Relaxed surfaces of Ag2HfCl6 (R-3)

Miller indices refer to the conventional cell with roughly a = 6.7 Å, c = 17.0 Å. A slab's termination, or an adsorbate's site, needn't be the most stable one. Unless it was free, the lattice is the bulk crystal's, which may come from another functional.

A (10-17) slab (10 Ag, 30 Cl and 5 Hf atoms), relaxed in r2SCAN+rVV10:
45
Lattice="6.579 0 0 -3.2895 14.4726 0 0 0 27.856" pbc="T T F"
Cl 1.87 13.242 7.599
Cl 1.721 0.438 7.71
Cl 5.574 2.061 8.846
Hf 3.218 14.311 9.283
Ag -0.06 13.247 9.37
Ag 3.186 1.831 9.58
Cl 2.064 4.258 9.595
Cl -2.282 12.162 9.806
Cl 5.266 5.626 10.196
Cl 2.398 7.444 11.059
Cl 1.633 13.964 11.128
Cl 1.332 0.862 11.166
Hf 3.263 5.202 11.43
Ag -0.031 7.076 12.045
Cl -1.206 9.46 12.038
Cl 4.098 2.996 12.214
Cl 1.982 10.724 12.494
Ag 0.04 2.506 12.702
Cl 1.301 4.776 12.993
Cl -0.799 12.701 13.25
Cl 4.36 6.084 13.556
Ag 3.315 8.436 13.941
Hf 0 10.467 13.928
Ag 3.264 12.499 13.915
Cl 5.509 0.379 14.3
Cl 0.799 8.234 14.606
Cl 1.988 1.687 14.863
Ag 3.249 3.957 15.154
Cl -1.982 10.211 15.362
Cl 5.771 3.466 15.642
Cl 1.206 11.475 15.818
Ag 0.031 13.859 15.811
Hf 0.026 1.26 16.426
Cl 1.957 5.601 16.69
Cl 4.946 6.971 16.728
Cl -2.398 13.491 16.797
Cl 4.603 0.836 17.66
Cl 2.282 8.773 18.051
Cl 1.225 2.205 18.261
Ag 0.104 4.632 18.276
Ag 0.06 7.688 18.486
Hf 3.361 6.624 18.573
Cl 4.294 4.402 19.01
Cl 1.568 6.024 20.146
Cl 4.709 7.693 20.257
